Relaxed crystal structures

Ba3ZnSi2 (P21/c), relaxed in HSE06:
{"group": "P2_1/c", "cell": {"a": 8.016, "b": 11.355, "c": 10.612, "beta": 109.55}, "sites": [["Ba", "4e", 0.2103, 0.0255, 0.3874], ["Ba", "4e", 0.2458, 0.0608, 0.9782], ["Ba", "4e", 0.2881, 0.7239, 0.1878], ["Zn", "4e", 0.2194, 0.1793, 0.6735], ["Si", "4e", 0.0309, 0.7049, 0.3784], ["Si", "4e", 0.4505, 0.044, 0.7266]]}

Ba3CdSi2 (P21/c), relaxed in HSE06:
{"group": "P2_1/c", "cell": {"a": 8.114, "b": 11.678, "c": 10.765, "beta": 110.19}, "sites": [["Ba", "4e", 0.2162, 0.0211, 0.3845], ["Ba", "4e", 0.2492, 0.0561, 0.9828], ["Ba", "4e", 0.2877, 0.7249, 0.1879], ["Cd", "4e", 0.2116, 0.18, 0.671], ["Si", "4e", 0.0427, 0.6903, 0.3808], ["Si", "4e", 0.4557, 0.038, 0.7252]]}

Ba2Si (Fm-3m), relaxed in HSE06:
{"group": "Fm-3m", "cell": {"a": 7.996}, "sites": [["Si", "4a", 0, 0, 0], ["Ba", "8c", 0.25, 0.25, 0.25]]}

Sr4GeSi (R-3m), relaxed in LAK:
{"group": "R-3m", "cell": {"a": 5.429, "c": 53.245}, "sites": [["Sr", "6c", 0, 0, 0.0631], ["Sr", "6c", 0, 0, 0.1874], ["Sr", "6c", 0, 0, 0.3124], ["Sr", "6c", 0, 0, 0.4381], ["Si", "6c", 0, 0, 0.1253], ["Ge", "6c", 0, 0, 0.3753]]}

SrCa3GeSi (R-3m), relaxed in HSE06:
{"group": "R-3m", "cell": {"a": 5.158, "c": 50.817}, "sites": [["Ca", "6c", 0, 0, 0.066], ["Ca", "6c", 0, 0, 0.1871], ["Sr", "6c", 0, 0, 0.3107], ["Ca", "6c", 0, 0, 0.4395], ["Si", "6c", 0, 0, 0.1264], ["Ge", "6c", 0, 0, 0.3784]]}

SrCa3SnSi (R-3m), relaxed in HSE06:
{"group": "R-3m", "cell": {"a": 5.291, "c": 52.039}, "sites": [["Ca", "6c", 0, 0, 0.0689], ["Ca", "6c", 0, 0, 0.1864], ["Sr", "6c", 0, 0, 0.3105], ["Ca", "6c", 0, 0, 0.4426], ["Si", "6c", 0, 0, 0.1279], ["Sn", "6c", 0, 0, 0.38]]}

Sr4SnSi (R-3m), relaxed in HSE06:
{"group": "R-3m", "cell": {"a": 5.538, "c": 54.128}, "sites": [["Sr", "6c", 0, 0, 0.0659], ["Sr", "6c", 0, 0, 0.1868], ["Sr", "6c", 0, 0, 0.3118], ["Sr", "6c", 0, 0, 0.4409], ["Si", "6c", 0, 0, 0.1267], ["Sn", "6c", 0, 0, 0.3768]]}

SrCa3GeSi (P21/m), relaxed in HSE06:
{"group": "P2_1/m", "cell": {"a": 7.915, "b": 4.882, "c": 9.107, "beta": 89.65}, "sites": [["Sr", "2e", 0.0208, 0.25, 0.1827], ["Ca", "2e", 0.5214, 0.25, 0.3274], ["Ca", "2e", 0.1554, 0.25, 0.5722], ["Ca", "2e", 0.6452, 0.25, 0.9252], ["Ge", "2e", 0.2644, 0.25, 0.8906], ["Si", "2e", 0.7564, 0.25, 0.6025]]}

SrCa3GeSi (Pmn21), relaxed in HSE06:
{"group": "Pmn2_1", "cell": {"a": 4.888, "b": 7.914, "c": 9.097}, "sites": [["Sr", "2a", 0, 0.7695, 0.18], ["Ca", "2a", 0, 0.2721, 0.3251], ["Ca", "2a", 0, 0.8991, 0.5755], ["Ca", "2a", 0, 0.4005, 0.9283], ["Ge", "2a", 0, 0.0075, 0.8936], ["Si", "2a", 0, 0.5146, 0.6052]]}
